Relaxed point defects in Zr6O11 (Pmm2)

Each is one defect in a periodic cell, named by the atoms that it adds and removes. Nearby atoms may have rearranged, and its site needn't be the most stable one. Unless it was free, the lattice is the bulk crystal's, which may come from another functional.

One interstitial H atom (HO88Zr48, charge +1), loosely relaxed in r2SCAN:
137
Lattice="7.174 -7.2078 0 -7.174 -7.2078 0 0 0 -15.6119" pbc="T T T"
O 0.013 -12.504 -14.591
O -3.589 -8.913 -14.589
O 0.012 -8.913 -14.59
O 3.616 -8.919 -14.595
O -3.585 -5.315 -14.585
O 0.008 -5.315 -14.587
O 3.589 -5.3 -14.591
O -0.013 -1.714 -14.593
O -1.79 -10.718 -14.004
O 1.82 -10.705 -13.991
O -5.393 -7.113 -13.971
O -1.789 -7.118 -13.987
O 1.813 -7.113 -13.977
O 5.391 -7.1 -13.979
O -1.79 -3.511 -14.012
O 1.781 -3.501 -13.988
Zr 5.386 -8.93 -13.078
Zr -1.786 -12.473 -13.032
Zr 1.8 -12.488 -13.035
Zr -5.396 -8.899 -13.015
Zr -1.786 -8.903 -13.023
Zr 1.821 -8.897 -13.018
Zr -1.787 -5.302 -13.032
Zr 1.802 -5.285 -13.035
O 0.008 -12.512 -11.969
O -3.586 -8.945 -11.981
O 0.014 -8.945 -11.981
O 3.641 -8.83 -11.966
O -3.579 -5.368 -11.963
O 0.005 -5.359 -11.966
O 3.593 -5.307 -11.969
O -0.043 -1.635 -11.962
H 5.39 -7.093 -11.382
Zr 0.001 -10.893 -10.433
Zr -7.032 -7.304 -10.374
Zr -3.546 -7.309 -10.444
Zr -0.025 -7.308 -10.443
Zr 3.463 -7.302 -10.374
Zr -3.578 -3.739 -10.418
Zr 0.001 -3.733 -10.419
Zr 3.595 -3.682 -10.436
O -0.008 -12.676 -9.406
O -3.583 -9.066 -9.401
O 0.021 -9.064 -9.403
O 3.579 -9.098 -9.408
O -3.591 -5.484 -9.39
O 0.019 -5.483 -9.391
O 3.611 -5.462 -9.407
O 0.018 -1.887 -9.404
O -1.777 -10.867 -8.898
O 1.789 -10.886 -8.89
O -5.417 -7.271 -8.908
O -1.784 -7.268 -8.899
O 1.851 -7.268 -8.908
O 5.382 -7.289 -8.87
O -1.787 -3.676 -8.897
O 1.811 -3.673 -8.892
Zr 5.389 -5.483 -7.861
Zr -1.784 -9.082 -7.849
Zr 1.803 -9.095 -7.845
Zr -5.377 -5.465 -7.83
Zr -1.783 -5.477 -7.837
Zr 1.808 -5.462 -7.834
Zr -1.785 -1.872 -7.846
Zr 1.801 -1.887 -7.841
O 0.004 -12.668 -6.8
O -3.578 -9.061 -6.803
O 0.01 -9.062 -6.806
O 3.594 -9.068 -6.8
O -3.58 -5.457 -6.799
O 0.013 -5.456 -6.798
O 3.6 -5.458 -6.801
O 0.009 -1.858 -6.801
O 1.801 -10.859 -6.282
O -1.785 -10.85 -6.28
O 5.389 -7.255 -6.264
O -5.37 -7.25 -6.282
O -1.784 -7.245 -6.278
O 1.801 -7.25 -6.284
O -1.784 -3.652 -6.275
O 1.804 -3.648 -6.282
Zr -3.573 -10.818 -5.238
Zr 0.004 -10.818 -5.238
Zr -7.165 -7.214 -5.237
Zr -3.577 -7.211 -5.235
Zr 0.01 -7.212 -5.237
Zr 3.595 -7.214 -5.238
Zr -3.575 -3.609 -5.234
Zr 0.006 -3.608 -5.233
O 0.01 -12.624 -4.199
O -3.574 -9.019 -4.2
O 0.004 -9.019 -4.203
O 3.591 -9.018 -4.198
O -3.578 -5.413 -4.197
O 0.008 -5.413 -4.198
O 3.593 -5.415 -4.2
O 0.012 -1.81 -4.199
O -1.785 -10.815 -3.658
O 1.799 -10.813 -3.657
O -5.367 -7.208 -3.652
O -1.785 -7.206 -3.653
O 1.798 -7.208 -3.655
O -1.784 -3.601 -3.658
O 1.804 -3.604 -3.657
O 5.388 -7.21 -3.648
Zr -5.371 -9.016 -2.636
Zr -1.785 -9.015 -2.639
Zr 1.803 -9.017 -2.637
Zr -5.375 -5.411 -2.632
Zr -1.784 -5.408 -2.633
Zr 1.806 -5.411 -2.634
Zr 5.39 -5.415 -2.634
Zr -1.783 -1.809 -2.628
O 0.004 -12.573 -1.588
O -3.577 -8.954 -1.588
O 0.008 -8.957 -1.591
O 3.591 -8.972 -1.591
O 3.6 -5.366 -1.59
O -3.58 -5.348 -1.588
O 0.013 -5.348 -1.588
O 0.014 -1.76 -1.59
O -1.786 -10.74 -1.031
O 1.795 -10.748 -1.032
O -5.372 -7.136 -1.015
O -1.785 -7.131 -1.023
O 1.804 -7.139 -1.019
O 5.389 -7.15 -1.017
O -1.783 -3.537 -1.033
O 1.81 -3.538 -1.03
Zr 0.008 -14.306 -0.003
Zr -3.575 -10.7 -0.014
Zr 0.006 -10.698 -0.018
Zr 3.591 -10.72 -0.028
Zr -3.577 -7.111 -0.01
Zr 0.01 -7.11 -0.012
Zr 3.598 -7.098 -0.006
Zr 0.016 -3.513 -0.027

One interstitial H atom (HO88Zr48, charge -1), loosely relaxed in r2SCAN:
137
Lattice="7.174 -7.2078 0 -7.174 -7.2078 0 0 0 -15.6119" pbc="T T T"
Zr -3.601 -10.771 -15.606
Zr -3.579 -7.129 -15.576
Zr -0.008 -14.339 -15.528
Zr 0.002 -3.562 -15.549
O 3.86 -8.937 -14.695
O 3.41 -5.394 -14.658
O 0.006 -12.448 -14.561
O -0.139 -9.01 -14.635
O -3.724 -8.94 -14.603
O 0.02 -5.421 -14.596
O -3.632 -5.318 -14.587
O -0.006 -1.748 -14.573
O 1.918 -10.617 -14.19
O 1.796 -7.277 -14.085
O -2.091 -10.791 -14.029
O -1.914 -7.153 -14.011
O -5.467 -7.102 -13.879
O 5.473 -7.074 -13.926
O -1.742 -3.595 -13.946
O 1.73 -3.562 -13.945
Zr 1.706 -12.339 -13.097
Zr -1.785 -9.015 -13.067
Zr 1.788 -5.441 -13.07
Zr -5.373 -8.957 -13
Zr 5.334 -8.933 -13.043
Zr -1.85 -5.39 -12.976
Zr -1.659 -12.442 -12.926
Zr 1.57 -8.997 -12.928
O -0.114 -8.189 -12.171
O -3.545 -8.96 -11.958
O 3.485 -9 -12.046
O 3.603 -5.36 -12.031
O -3.71 -5.337 -11.963
O -0.018 -5.268 -11.976
O -0.026 -1.821 -11.951
O 0.113 -12.948 -11.861
H -5.384 -7.515 -11.264
Zr 3.501 -7.266 -10.524
Zr 3.575 -3.731 -10.455
Zr -3.59 -3.63 -10.469
Zr 0.023 -3.604 -10.479
Zr -0.015 -11.005 -10.432
Zr -3.516 -7.265 -10.374
Zr 6.921 -7.298 -10.434
Zr -0.052 -7.16 -10.424
O -0.157 -9.103 -9.619
O -3.488 -9.095 -9.423
O 3.474 -9.019 -9.45
O 3.48 -5.503 -9.432
O -3.586 -5.412 -9.401
O -0.041 -5.334 -9.361
O 0.056 -12.764 -9.312
O 0.015 -1.831 -9.339
O -1.806 -10.95 -8.888
O 1.735 -10.868 -8.899
O 1.642 -7.257 -8.899
O 5.353 -7.265 -8.917
O -1.812 -7.226 -8.9
O -1.883 -3.588 -8.886
O 1.831 -3.628 -8.901
O -5.191 -7.273 -8.786
Zr -1.776 -9.1 -7.924
Zr 1.837 -9.065 -7.893
Zr -5.347 -5.459 -7.852
Zr -1.779 -5.397 -7.871
Zr 1.799 -5.449 -7.877
Zr 5.435 -5.479 -7.807
Zr 1.833 -1.852 -7.841
Zr -1.74 -1.845 -7.819
O 0.016 -9.079 -6.901
O 0.036 -12.664 -6.751
O -3.546 -9.076 -6.801
O 3.602 -9.031 -6.834
O 3.607 -5.483 -6.831
O -3.551 -5.435 -6.78
O 0.002 -5.434 -6.792
O 0.042 -1.849 -6.765
O -1.766 -10.877 -6.282
O 1.828 -10.842 -6.293
O -1.768 -7.261 -6.291
O 5.42 -7.259 -6.265
O 1.804 -7.243 -6.297
O 1.825 -3.668 -6.27
O -1.767 -3.615 -6.275
O -5.348 -7.25 -6.208
Zr 0.037 -10.836 -5.254
Zr 0.015 -7.213 -5.27
Zr 3.593 -7.216 -5.257
Zr -3.55 -10.815 -5.24
Zr -7.138 -7.224 -5.194
Zr -3.534 -7.231 -5.24
Zr -3.573 -3.644 -5.241
Zr 0.032 -3.629 -5.236
O 0.063 -9.022 -4.262
O 0.01 -12.627 -4.175
O -3.565 -9.026 -4.193
O 3.601 -9.034 -4.237
O -3.566 -5.441 -4.19
O 0.023 -5.43 -4.201
O 3.634 -5.416 -4.225
O 0.01 -1.837 -4.17
O -1.764 -10.808 -3.657
O 1.823 -10.842 -3.695
O -1.763 -7.228 -3.658
O 1.848 -7.205 -3.687
O -5.394 -7.23 -3.594
O 5.402 -7.226 -3.636
O -1.779 -3.629 -3.65
O 1.81 -3.615 -3.648
Zr 1.831 -9.026 -2.691
Zr -1.778 -12.626 -2.627
Zr -1.818 -9.026 -2.615
Zr -5.361 -5.421 -2.608
Zr -1.775 -5.434 -2.619
Zr 1.799 -5.426 -2.634
Zr -1.754 -1.83 -2.628
Zr 1.772 -1.834 -2.591
O 0.015 -12.53 -1.578
O -3.607 -8.999 -1.588
O 0.029 -9.014 -1.644
O 3.619 -8.999 -1.639
O 0.014 -5.466 -1.595
O -3.557 -5.407 -1.587
O 3.589 -5.354 -1.624
O -0.003 -1.744 -1.55
O 1.841 -10.777 -1.121
O 1.813 -7.217 -1.085
O -1.798 -10.752 -1.034
O -1.794 -7.225 -1.027
O -5.396 -7.123 -0.955
O 5.404 -7.102 -1.004
O -1.742 -3.609 -1.032
O 1.747 -3.584 -1.019
Zr 0.055 -10.74 -0.122
Zr 3.617 -10.732 -0.025
Zr 0.031 -7.18 -0.036
Zr 3.584 -7.154 -0.023

One interstitial H atom (HO88Zr48, charge -3), loosely relaxed in r2SCAN:
137
Lattice="7.174 -7.2078 0 -7.174 -7.2078 0 0 0 -15.6119" pbc="T T T"
Zr 0.037 -10.761 -15.563
Zr -3.547 -10.698 -15.566
Zr -7.137 -7.194 -15.596
Zr 0.083 -7.125 -15.603
Zr -3.509 -3.591 -15.59
Zr 0.067 -3.539 -15.595
Zr 3.631 -7.136 -15.469
O 0.281 -5.328 -14.673
O -0.336 -1.79 -14.69
O -0.089 -12.579 -14.601
O 3.581 -9.024 -14.581
O -3.531 -8.86 -14.561
O 0.058 -8.94 -14.604
O -3.708 -5.447 -14.58
O 3.568 -5.275 -14.573
O -1.629 -7.028 -14.174
O 1.718 -10.811 -13.967
O -1.768 -10.685 -13.991
O -5.692 -7.273 -13.998
O -1.87 -3.69 -14.001
O 1.811 -3.411 -13.979
O 1.896 -7.168 -13.913
O 5.23 -7.136 -13.859
Zr -5.372 -5.478 -13.054
Zr -1.768 -12.468 -12.986
Zr 1.762 -9.005 -12.985
Zr -1.816 -8.762 -13.048
Zr 1.772 -5.292 -13.015
Zr -1.794 -1.828 -13.017
Zr -2.008 -5.427 -12.873
Zr -5.163 -8.906 -12.793
O 0.043 -12.51 -11.971
O -3.365 -9.536 -11.951
O 3.559 -8.953 -11.953
O -0.038 -8.597 -12.03
O -0.094 -5.389 -12.04
O 3.605 -5.411 -11.965
O -3.732 -4.831 -11.969
O 0.036 -1.714 -12.03
H -5.35 -7.019 -11.484
Zr 0.143 -3.611 -10.615
Zr -3.616 -7.345 -10.476
Zr 3.736 -7.213 -10.548
Zr -0.057 -10.97 -10.405
Zr 3.486 -10.741 -10.355
Zr -0.046 -7.198 -10.422
Zr 3.556 -3.71 -10.414
Zr 0.032 -0.203 -10.4
O -0.138 -9.086 -9.458
O 0.089 -12.692 -9.378
O -3.727 -5.496 -9.437
O -0.187 -5.26 -9.429
O -3.508 -9.091 -9.297
O 3.418 -8.837 -9.35
O 3.541 -5.565 -9.309
O -0.146 -1.988 -9.308
O 5.462 -7.256 -8.928
O -1.823 -7.223 -8.932
O 1.835 -3.68 -8.938
O -1.795 -10.923 -8.846
O 1.801 -10.817 -8.83
O -5.459 -7.321 -8.845
O 1.391 -7.189 -8.749
O -2.208 -3.581 -8.734
Zr -1.808 -9.051 -7.892
Zr 1.769 -9.003 -7.863
Zr -5.37 -5.463 -7.863
Zr -1.829 -5.421 -7.934
Zr 1.809 -1.904 -7.895
Zr 5.361 -5.491 -7.846
Zr 1.769 -5.443 -7.82
Zr -1.794 -1.831 -7.802
O -0.028 -12.638 -6.786
O -3.627 -9.052 -6.756
O -0.009 -9.029 -6.79
O 3.525 -8.988 -6.752
O -3.571 -5.394 -6.779
O -0.071 -5.398 -6.803
O 3.588 -5.436 -6.758
O 0.037 -1.793 -6.768
O -1.819 -7.26 -6.312
O 5.375 -7.249 -6.263
O 1.784 -3.662 -6.285
O 1.778 -10.854 -6.243
O -1.805 -10.809 -6.249
O 1.778 -7.163 -6.216
O -5.363 -7.148 -6.246
O -1.789 -3.511 -6.213
Zr -0.052 -7.218 -5.267
Zr -0.015 -10.818 -5.239
Zr 3.565 -10.811 -5.246
Zr -7.156 -7.199 -5.241
Zr -3.583 -7.197 -5.232
Zr 3.572 -7.221 -5.214
Zr -0.004 -3.595 -5.223
Zr 3.578 -3.596 -5.238
O 0.034 -12.611 -4.184
O -3.575 -9.012 -4.179
O 0.011 -9.01 -4.198
O 3.638 -9.02 -4.164
O -3.531 -5.39 -4.188
O 0.029 -5.424 -4.213
O 3.611 -5.408 -4.172
O 0.06 -1.785 -4.19
O -1.766 -7.211 -3.689
O -1.766 -10.817 -3.631
O 1.834 -10.806 -3.627
O -5.328 -7.188 -3.633
O 1.86 -7.226 -3.611
O 5.413 -7.202 -3.626
O -1.702 -3.592 -3.624
O 1.821 -3.607 -3.65
Zr -1.774 -12.616 -2.586
Zr -5.328 -9.004 -2.622
Zr -1.714 -9.011 -2.626
Zr 1.87 -9.02 -2.584
Zr -5.35 -5.396 -2.593
Zr -1.715 -5.402 -2.64
Zr 1.874 -5.417 -2.622
Zr -1.756 -1.796 -2.603
O 0.019 -12.625 -1.584
O 3.648 -9.119 -1.566
O 0.069 -9.019 -1.593
O -3.521 -8.942 -1.579
O -3.518 -5.416 -1.594
O 0.087 -5.414 -1.618
O 3.618 -5.329 -1.553
O 0.042 -1.739 -1.604
O -1.696 -7.187 -1.106
O 1.831 -10.858 -0.994
O -1.76 -10.752 -1.011
O -5.333 -7.173 -1.012
O 1.9 -7.225 -0.999
O 5.353 -7.18 -0.988
O -1.724 -3.655 -1.026
O 1.847 -3.49 -1.032
Zr -3.473 -7.154 -0.083

One interstitial H atom (HO88Zr48, charge -2, atomic moments summing to 1.8 μB), loosely relaxed in r2SCAN:
137
Lattice="7.174 -7.2078 0 -7.174 -7.2078 0 0 0 -15.6119" pbc="T T T"
Zr -0.006 -14.284 -15.561
Zr -3.575 -7.115 -15.536
Zr 0.002 -3.481 -15.526
O 3.867 -8.9 -14.724
O 3.216 -5.382 -14.723
O -3.665 -8.967 -14.599
O -0.179 -9.026 -14.604
O -0.014 -5.369 -14.614
O -3.606 -5.276 -14.6
O -0.026 -1.662 -14.576
O 0.058 -12.442 -14.55
O 1.926 -10.562 -14.177
O -2.114 -10.9 -14.072
O 1.68 -7.277 -14.025
O -1.898 -7.136 -13.982
O 5.387 -6.996 -14.022
O -1.737 -3.541 -13.972
O -5.382 -7.077 -13.89
O 1.671 -3.497 -13.926
Zr 1.764 -12.3 -13.105
Zr -1.836 -9.111 -13.141
Zr 5.317 -8.854 -13.058
Zr 1.757 -5.391 -13.073
Zr -5.344 -8.914 -12.971
Zr -1.842 -5.315 -13.019
Zr 1.469 -8.979 -12.864
Zr -1.613 -12.479 -12.813
O 3.443 -9 -12.101
O 3.575 -5.365 -12.053
O -3.488 -8.614 -12.003
O -0.286 -8.266 -12.035
O -3.67 -5.297 -11.978
O -0.048 -5.281 -11.97
O -0.011 -1.794 -11.987
O 0.219 -12.962 -11.867
H -5.418 -7.53 -11.202
Zr 3.69 -7.285 -10.625
Zr 3.592 -10.769 -10.506
Zr 6.871 -7.316 -10.504
Zr -0.124 -3.555 -10.516
Zr -0.063 -11.058 -10.439
Zr 3.616 -3.867 -10.418
Zr -3.583 -7.289 -10.305
Zr 0.041 -7.17 -10.334
O -3.445 -9.147 -9.453
O -0.137 -9.127 -9.508
O 3.382 -8.979 -9.447
O 3.411 -5.591 -9.386
O -3.555 -5.369 -9.399
O -0.082 -5.311 -9.37
O 0.098 -12.826 -9.27
O 0.089 -1.807 -9.31
O -1.805 -10.995 -8.895
O 1.736 -10.886 -8.926
O 5.319 -7.289 -8.94
O -1.823 -7.238 -8.909
O 1.885 -3.656 -8.874
O -1.854 -3.546 -8.926
O -5.054 -7.284 -8.765
O 1.479 -7.251 -8.791
Zr -1.758 -9.117 -7.931
Zr 1.814 -9.082 -7.914
Zr -5.338 -5.449 -7.866
Zr -1.787 -5.392 -7.908
Zr 1.831 -1.896 -7.858
Zr 5.461 -5.523 -7.814
Zr 1.812 -5.448 -7.847
Zr -1.731 -1.834 -7.816
O -3.542 -9.101 -6.806
O 0.014 -9.082 -6.835
O 3.602 -9.032 -6.845
O 3.631 -5.475 -6.81
O -3.542 -5.442 -6.778
O -0.018 -5.431 -6.784
O 0.047 -1.869 -6.757
O 0.045 -12.671 -6.735
O -1.75 -10.88 -6.292
O 1.829 -10.856 -6.31
O -1.769 -7.28 -6.309
O 5.437 -7.269 -6.287
O 1.815 -7.227 -6.26
O 1.823 -3.683 -6.263
O -1.773 -3.615 -6.296
O -5.348 -7.261 -6.21
Zr -3.535 -10.829 -5.254
Zr -3.534 -7.248 -5.26
Zr 0.011 -7.236 -5.283
Zr 3.607 -7.227 -5.257
Zr -3.572 -3.656 -5.254
Zr 0.04 -10.829 -5.249
Zr -7.125 -7.234 -5.193
Zr 0.022 -3.657 -5.245
O 0.007 -12.631 -4.171
O 3.625 -9.051 -4.247
O -3.576 -9.035 -4.198
O 0.082 -9.02 -4.227
O -3.58 -5.458 -4.194
O 0.038 -5.454 -4.199
O 3.667 -5.422 -4.223
O 0.009 -1.858 -4.174
O -1.75 -10.799 -3.669
O 1.83 -10.847 -3.694
O -1.768 -7.243 -3.667
O 1.887 -7.215 -3.668
O 5.415 -7.24 -3.658
O -1.77 -3.66 -3.667
O -5.41 -7.241 -3.592
O 1.812 -3.638 -3.649
Zr -1.767 -12.634 -2.652
Zr 1.825 -9.029 -2.678
Zr -1.813 -9.03 -2.6
Zr -1.769 -5.458 -2.618
Zr -5.343 -5.431 -2.609
Zr 1.793 -5.442 -2.625
Zr -1.746 -1.852 -2.649
Zr 1.776 -1.857 -2.604
O 3.632 -9.013 -1.655
O 0.026 -12.538 -1.572
O -3.613 -9.037 -1.595
O 0.031 -9.012 -1.62
O 0.01 -5.528 -1.605
O -3.546 -5.406 -1.589
O 3.6 -5.343 -1.635
O 0.001 -1.732 -1.557
O 1.844 -10.779 -1.114
O 1.819 -7.236 -1.058
O 5.407 -7.086 -1.051
O -1.784 -10.759 -1.049
O -1.809 -7.25 -1.013
O -5.376 -7.118 -0.953
O -1.726 -3.601 -1.048
O 1.723 -3.589 -1.027
Zr 0.06 -10.742 -0.106
Zr -3.597 -10.789 -0.026
Zr 3.627 -10.682 -0.034
Zr 0.031 -7.158 0
Zr 3.614 -7.122 -0.031

One interstitial S atom (O88SZr48, charge -2), loosely relaxed in r2SCAN:
137
Lattice="7.174 -7.2078 0 -7.174 -7.2078 0 0 0 -15.6119" pbc="T T T"
Zr 3.523 -6.776 -15.57
Zr 3.333 -3.364 -15.583
Zr -0.179 -3.309 -15.554
Zr -3.729 -7.029 -15.523
Zr -0.171 -10.521 -15.441
O 3.217 -8.707 -14.985
O -0.43 -5.201 -14.837
O -3.759 -5.11 -14.679
O -0.193 -8.613 -14.649
O -0.029 -12.441 -14.533
O 3.537 -5.046 -14.477
O -0.034 -1.526 -14.495
O -3.682 -8.886 -14.427
O -5.372 -7.02 -14.157
O 1.637 -6.785 -14.246
O -1.973 -3.209 -14.163
O 5.193 -6.972 -14.149
O 1.596 -10.485 -14.026
O 1.589 -3.413 -14.019
O -1.579 -10.603 -13.735
O -2.291 -6.933 -13.684
Zr 1.739 -8.57 -13.281
Zr 1.72 -12.392 -13.226
Zr -1.958 -4.991 -13.141
Zr -5.459 -8.734 -13.026
Zr 1.837 -5.141 -12.965
Zr -1.891 -8.774 -12.892
Zr 5.508 -8.637 -12.947
Zr -1.6 -12.476 -12.806
O 3.55 -8.409 -12.395
O -0.084 -5.028 -12.258
O 0.041 -8.591 -12.152
O -3.792 -4.433 -12.175
O 3.634 -5.446 -11.958
O 0.227 -11.768 -11.937
O 0.111 -2.125 -11.864
O -3.721 -9.26 -11.753
S -5.219 -6.843 -11.311
Zr 3.64 -7.322 -10.599
Zr 6.816 -7.507 -10.519
Zr 3.468 -3.882 -10.509
Zr -0.014 -3.8 -10.523
Zr 0.135 -7.523 -10.419
Zr -3.312 -3.874 -10.318
Zr -0.132 -11.24 -10.056
Zr -3.245 -7.741 -10.088
O 3.177 -9.255 -9.867
O -0.216 -5.652 -9.664
O 0.295 -9.333 -9.511
O -3.146 -5.739 -9.504
O 3.676 -5.546 -9.242
O 0.157 -1.927 -9.218
O 0.122 -13.144 -9.117
O -3.401 -9.524 -9.076
O 1.907 -11.26 -8.999
O 5.184 -7.643 -8.966
O 1.836 -7.341 -8.96
O 1.723 -3.91 -8.953
O -1.671 -3.709 -8.973
O -1.6 -7.613 -8.774
O -1.46 -11.106 -8.473
O -4.878 -7.511 -8.511
Zr 1.958 -9.256 -8.079
Zr -1.592 -5.628 -7.977
Zr 5.439 -5.857 -7.932
Zr 2.083 -5.636 -7.804
Zr 1.899 -2.169 -7.849
Zr -5.363 -5.699 -7.708
Zr -1.431 -2.028 -7.742
Zr -1.789 -9.291 -7.541
O 3.797 -9.571 -7.221
O 0.208 -5.916 -7.053
O -3.369 -5.57 -6.856
O 0.193 -9.207 -6.847
O 3.815 -5.592 -6.666
O -0.049 -12.699 -6.621
O 0.282 -1.909 -6.587
O -3.628 -9.079 -6.538
O 2.115 -7.544 -6.412
O 5.503 -7.492 -6.364
O -1.442 -3.871 -6.395
O 1.938 -11.058 -6.347
O 1.926 -3.873 -6.29
O -1.649 -7.457 -6.201
O -5.311 -7.01 -5.984
O -1.75 -10.644 -5.889
Zr -3.35 -3.759 -5.482
Zr 0.28 -7.37 -5.42
Zr 0.217 -10.837 -5.276
Zr -3.402 -7.193 -5.206
Zr 3.746 -7.2 -5.202
Zr 0.06 -14.318 -5.099
Zr 0.19 -3.595 -5.131
Zr -3.566 -10.682 -4.999
O 3.976 -9.161 -4.567
O 0.377 -5.554 -4.464
O 0.018 -9.054 -4.199
O -3.524 -5.398 -4.209
O -0.19 -12.483 -4.056
O 3.574 -5.428 -4.125
O 0.01 -1.806 -4.096
O -3.753 -8.858 -4
O 1.995 -7.393 -3.814
O -1.565 -3.769 -3.765
O 1.779 -10.819 -3.711
O 5.368 -7.201 -3.686
O -1.825 -7.186 -3.591
O 1.794 -3.563 -3.591
O -5.663 -7.08 -3.487
O -2.135 -10.712 -3.336
Zr 1.77 -5.554 -2.785
Zr -1.839 -1.942 -2.791
Zr 1.59 -9.064 -2.631
Zr -1.988 -5.419 -2.578
Zr 5.244 -5.42 -2.604
Zr 1.564 -12.511 -2.497
Zr 1.623 -1.702 -2.523
Zr -1.999 -8.908 -2.447
O 3.518 -9.222 -1.942
O -0.031 -5.48 -1.846
O -0.123 -8.821 -1.578
O -3.755 -5.297 -1.592
O -0.225 -12.428 -1.466
O 3.447 -5.155 -1.502
O -0.206 -1.611 -1.501
O -3.785 -8.77 -1.426
O 1.829 -7.14 -1.246
O -1.844 -3.572 -1.17
O 5.186 -7.033 -1.113
O 1.592 -10.68 -1.049
O -5.563 -7.009 -0.997
O 1.577 -3.35 -1.007
O -1.921 -7.043 -0.943
O -1.965 -10.441 -0.77
Zr 0.022 -6.94 -0.199
Zr 3.484 -10.538 -0.149
Zr -0.201 -14.193 -0.009

One interstitial S atom (O88SZr48), loosely relaxed in r2SCAN:
137
Lattice="7.174 -7.2078 0 -7.174 -7.2078 0 0 0 -15.6119" pbc="T T T"
Zr 0.045 -0.051 -15.564
Zr 3.706 -10.552 -15.516
O 0.518 -12.63 -14.781
O -3.409 -5.365 -14.784
O -0.095 -5.47 -14.685
O 3.838 -5.357 -14.568
O -3.427 -9.253 -14.508
O 0.103 -8.934 -14.513
O 3.866 -8.748 -14.514
O 0.105 -1.876 -14.531
O 1.924 -7.093 -14.278
O 1.816 -3.734 -14.281
O -1.295 -10.906 -13.956
O 2.069 -10.631 -14.005
O -5.083 -7.343 -14.019
O -1.963 -7.274 -14.01
O -1.794 -3.539 -13.997
O 5.863 -7.105 -13.799
Zr -5.017 -5.38 -13.497
Zr -1.599 -5.457 -13.071
Zr 1.888 -2.02 -13.135
Zr -1.63 -9.011 -12.952
Zr 1.788 -8.736 -13.038
Zr 1.79 -5.429 -13.014
Zr 5.281 -5.373 -12.943
Zr -1.672 -1.75 -12.936
O 0.128 -4.505 -12.324
O 3.527 -6.099 -12.081
O -3.539 -5.39 -11.982
O 3.525 -9.222 -11.923
O -3.665 -8.697 -11.855
O 0.252 -9.409 -11.799
O 0.271 -1.623 -11.836
S 0.489 -12.669 -11.713
O -2.019 -10.969 -11.481
Zr -0.003 -7.312 -10.595
Zr -3.119 -7.07 -10.55
Zr -3.197 -3.652 -10.499
Zr -0.001 -3.587 -10.507
Zr 3.507 -7.286 -10.401
Zr -3.648 -10.483 -10.301
Zr -0.311 -10.708 -10.17
Zr 6.865 -7.314 -10.144
O 0.539 -5.444 -9.84
O 3.603 -5.318 -9.498
O 3.546 -9.284 -9.274
O -3.602 -5.373 -9.305
O -0.447 -12.617 -9.24
O -0.005 -8.91 -9.208
O -3.624 -8.694 -9.242
O -0.068 -1.853 -9.208
O 1.484 -10.878 -8.977
O -1.628 -7.011 -8.956
O -1.649 -3.731 -8.991
O 1.872 -3.452 -8.966
O 1.994 -7.29 -8.862
O 5.182 -7.325 -8.854
O -5.665 -7.131 -8.924
O -1.936 -10.635 -8.786
Zr 1.749 -5.379 -8.074
Zr 1.68 -12.598 -7.913
Zr -1.839 -8.774 -7.85
Zr 1.725 -9.061 -7.832
Zr -5.448 -8.914 -7.787
Zr 5.241 -5.401 -7.754
Zr -1.885 -1.931 -7.832
Zr -1.988 -5.376 -7.723
O -0.021 -5.233 -7.046
O 3.383 -5.468 -6.811
O -0.018 -12.653 -6.738
O -0.175 -9.082 -6.677
O -3.552 -8.989 -6.706
O 3.544 -9.009 -6.724
O -3.779 -5.414 -6.733
O -0.137 -1.793 -6.718
O 1.712 -10.746 -6.303
O -5.443 -7.327 -6.261
O 1.651 -7.343 -6.31
O -1.84 -7.09 -6.312
O 5.284 -7.116 -6.253
O -1.909 -3.655 -6.329
O 1.754 -3.464 -6.338
O -1.895 -11.053 -6.21
Zr 3.445 -7.236 -5.284
Zr -0.023 -3.626 -5.314
Zr -0.097 -10.9 -5.239
Zr 3.473 -10.834 -5.218
Zr -0.05 -7.374 -5.187
Zr -3.67 -7.284 -5.192
Zr 7.075 -7.231 -5.228
Zr 3.486 -3.635 -5.233
O -0.052 -5.467 -4.336
O -0.072 -12.658 -4.163
O 3.49 -5.453 -4.214
O -3.54 -5.442 -4.208
O -0.02 -1.826 -4.157
O -3.675 -9.065 -4.13
O -0.001 -9.123 -4.102
O 3.542 -9.041 -4.146
O 1.829 -10.898 -3.67
O -1.795 -7.322 -3.676
O 1.721 -7.279 -3.721
O -5.389 -7.22 -3.668
O -1.797 -3.632 -3.718
O 1.698 -3.647 -3.744
O -1.853 -10.854 -3.636
O 5.36 -7.249 -3.613
Zr -1.804 -5.457 -2.711
Zr 1.766 -5.448 -2.73
Zr -1.768 -1.872 -2.673
Zr -1.722 -12.649 -2.601
Zr -1.748 -9.091 -2.569
Zr 1.852 -9.094 -2.625
Zr -5.306 -5.461 -2.571
Zr 1.759 -1.828 -2.638
O -3.516 -5.762 -1.671
O -0.02 -5.475 -1.671
O 0.065 -12.533 -1.612
O 3.549 -5.412 -1.613
O 0.084 -9.157 -1.536
O -3.597 -9.085 -1.546
O 3.659 -8.929 -1.513
O -0.058 -1.829 -1.535
O 1.796 -7.24 -1.185
O 1.738 -3.631 -1.184
O -1.821 -3.679 -1.106
O -1.766 -10.851 -1.009
O 1.99 -10.839 -1.045
O -1.7 -7.432 -1.038
O -5.381 -7.335 -1.036
O 5.453 -7.054 -0.943
Zr 0.07 -7.241 -0.07
Zr 3.558 -7.102 -0.121
Zr -0.015 -3.633 -0.052
Zr 3.521 -3.649 -0.131
Zr 0.054 -10.805 -0.004
Zr -3.497 -7.344 -0.033
